Relaxed structures from a DFT study of a free-standing (111) film of 5 cation layers cut from polar orthorhombic (Pca21) HfO2; polar axis c, with 3 HCl taken up on each face per 45 Å² cell

They can include metastable forms, forms that only their symmetry keeps from distorting, and reference structures, such as a clean host or a free molecule. Many lattices were held, and may come from another functional. Learned potentials proposed many of the starting structures, and made any amorphous part.

A film (6 Cl, 6 H, 20 Hf and 40 O atoms), relaxed in r2SCAN+rVV10:
72
Lattice="7.1084 0 0 3.5377 6.319 0 0 0 31.2" pbc="T T F"
H 4.267 1.65 7.041
Cl 1.988 1.827 7.011
H 5.519 2.566 7.191
O 5.187 1.656 7.384
Cl 5.958 4.521 7.434
Cl 8.922 5.242 8.034
H 4.549 6.138 8.007
O 0.757 0.023 8.923
O 3.652 2.745 9.244
Hf 1.852 1.736 9.498
O 6.916 2.469 9.489
Hf 5.201 1.439 9.621
Hf 7.083 4.517 9.729
Hf 3.444 4.693 9.952
O 3.429 0.269 10.064
O 8.828 3.659 10.433
O 5.281 4.44 10.571
O 6.158 0.048 10.846
O 1.571 1.351 11.557
O 4.665 2.041 11.573
O 7.232 4.619 11.956
O 3.384 4.431 12.288
Hf 3.493 0.441 12.369
Hf 8.779 3.272 12.611
Hf 5.408 3.689 12.573
Hf 7.098 0.25 12.724
O 6.936 2.275 13.204
O 5.392 5.733 13.288
O 5.144 0.109 13.454
O 2.907 2.002 13.671
O 8.259 3.986 14.479
O 5.092 3.466 14.574
O 7.174 0.207 14.861
Hf 7.005 2.445 15.391
O 3.36 0.1 15.541
Hf 8.866 5.672 15.512
Hf 5.192 5.352 15.614
Hf 3.547 2.222 15.673
O 5.409 1.423 16.206
O 3.322 4.247 16.206
O 1.577 2.022 16.343
O 6.473 4.002 16.632
O 4.631 5.983 17.481
O 8.663 5.512 17.551
O 3.614 2.166 17.825
Hf 3.415 4.448 18.367
Hf 1.77 1.366 18.503
O 6.897 2.049 18.476
Hf 5.194 1.012 18.584
Hf 7.073 4.183 18.597
O 8.901 3.417 18.995
O 6.781 6.189 19.098
O 5.113 3.902 19.296
O 10.006 5.974 19.7
O 4.56 1.551 20.446
O 1.695 1.321 20.596
O 7.185 4.176 20.793
Hf 3.318 0.001 21.186
Hf 5.223 3.282 21.385
O 3.221 3.872 21.488
Hf 10.543 6.241 21.697
Hf 8.567 3.022 21.823
O 5.217 5.346 21.751
O 6.717 1.916 21.958
O 8.559 5.821 22.266
H 8.528 5.718 23.234
Cl 2.894 1.338 23.266
O 5.086 3.358 23.563
H 4.611 4.146 23.926
H 5.953 3.288 24.017
Cl 8.018 3.653 24.144
Cl 3.602 5.962 24.189

A film (6 Cl, 6 H, 20 Hf and 40 O atoms), relaxed in r2SCAN+rVV10:
72
Lattice="7.1084 0 0 3.5377 6.319 0 0 0 31.2" pbc="T T F"
H 4.3 1.649 7.04
Cl 2.023 1.824 7.01
H 5.554 2.562 7.188
O 5.22 1.653 7.382
Cl 6 4.517 7.428
Cl 8.96 5.242 8.035
H 4.596 6.124 8.008
O 0.799 0.013 8.923
O 3.687 2.739 9.243
Hf 1.886 1.73 9.496
O 6.951 2.462 9.485
Hf 5.235 1.434 9.619
Hf 7.118 4.511 9.727
Hf 3.479 4.687 9.953
O 3.465 0.262 10.064
O 8.862 3.653 10.431
O 5.317 4.431 10.57
O 6.196 0.045 10.844
O 1.606 1.347 11.556
O 4.7 2.035 11.572
O 7.266 4.613 11.956
O 3.418 4.426 12.286
Hf 3.526 0.435 12.368
Hf 8.813 3.266 12.611
Hf 5.441 3.683 12.572
Hf 7.131 0.245 12.723
O 6.969 2.269 13.204
O 5.425 5.727 13.286
O 5.178 0.103 13.453
O 2.942 1.997 13.67
O 8.293 3.98 14.479
O 5.125 3.461 14.574
O 7.206 0.201 14.861
Hf 7.038 2.44 15.391
O 3.393 0.094 15.54
Hf 8.899 5.667 15.512
Hf 5.225 5.346 15.614
Hf 3.58 2.217 15.673
O 5.442 1.418 16.206
O 3.355 4.242 16.207
O 1.61 2.016 16.343
O 6.507 3.997 16.632
O 4.663 5.977 17.481
O 8.696 5.508 17.551
O 3.646 2.16 17.826
Hf 3.447 4.442 18.368
Hf 1.802 1.361 18.503
O 6.929 2.043 18.476
Hf 5.226 1.006 18.585
Hf 7.105 4.178 18.597
O 8.933 3.412 18.995
O 6.813 6.183 19.1
O 5.145 3.896 19.296
O 10.039 5.969 19.702
O 4.593 1.545 20.448
O 1.728 1.316 20.596
O 7.218 4.17 20.794
Hf 6.889 6.315 21.188
Hf 5.256 3.277 21.385
O 3.254 3.866 21.49
Hf 10.576 6.236 21.699
Hf 8.6 3.016 21.824
O 5.25 5.341 21.752
O 6.75 1.91 21.959
O 8.591 5.815 22.268
H 8.56 5.711 23.236
Cl 2.925 1.332 23.268
O 5.12 3.35 23.562
H 4.644 4.138 23.927
H 5.986 3.281 24.016
Cl 8.05 3.647 24.145
Cl 3.635 5.954 24.19

A film (6 Cl, 6 H, 20 Hf and 40 O atoms), relaxed in r2SCAN+rVV10:
72
Lattice="7.1084 0 0 3.5377 6.319 0 0 0 31.1" pbc="T T F"
Cl 1.564 2.066 6.985
H 6.426 1.635 7.054
H 5.274 2.65 7.132
O 5.485 1.712 7.327
Cl 5.905 4.612 7.408
Cl 8.876 5.313 7.975
H 4.566 6.137 7.976
O 0.698 0.074 8.858
O 3.663 2.724 9.062
Hf 1.847 1.746 9.441
Hf 5.197 1.414 9.527
O 6.88 2.496 9.586
Hf 7.084 4.522 9.692
Hf 3.448 4.686 9.852
O 3.398 0.284 10.003
O 8.861 3.655 10.351
O 5.261 4.491 10.516
O 6.13 0.018 10.77
O 1.555 1.356 11.493
O 4.627 2.054 11.475
O 7.234 4.617 11.875
O 3.372 4.428 12.237
Hf 3.481 0.446 12.297
Hf 8.772 3.27 12.544
Hf 5.395 3.681 12.495
Hf 7.089 0.242 12.644
O 6.919 2.272 13.126
O 5.388 5.727 13.212
O 5.132 0.118 13.379
O 2.894 1.998 13.602
O 8.244 3.986 14.404
O 5.08 3.462 14.497
O 7.164 0.203 14.781
Hf 6.993 2.441 15.312
Hf 8.856 5.671 15.436
O 3.35 0.096 15.47
Hf 5.182 5.348 15.537
Hf 3.537 2.219 15.602
O 5.4 1.419 16.132
O 3.311 4.244 16.13
O 1.564 2.021 16.267
O 6.459 3.996 16.556
O 4.619 5.98 17.404
O 8.651 5.508 17.474
O 3.603 2.162 17.751
Hf 3.403 4.444 18.292
Hf 1.758 1.362 18.428
O 6.885 2.045 18.404
Hf 5.183 1.007 18.51
Hf 7.06 4.179 18.519
O 8.889 3.414 18.918
O 6.769 6.184 19.024
O 5.1 3.898 19.22
O 9.995 5.97 19.626
O 4.549 1.546 20.372
O 1.684 1.317 20.521
O 7.173 4.171 20.717
Hf 6.844 6.316 21.112
Hf 5.212 3.278 21.309
O 3.21 3.866 21.413
Hf 10.532 6.237 21.623
Hf 8.555 3.019 21.749
O 5.205 5.342 21.676
O 6.706 1.911 21.884
O 8.547 5.814 22.191
Cl 2.881 1.333 23.193
H 8.515 5.712 23.16
O 5.074 3.352 23.486
H 5.94 3.281 23.941
H 4.599 4.139 23.851
Cl 8.005 3.647 24.07
Cl 3.588 5.956 24.115
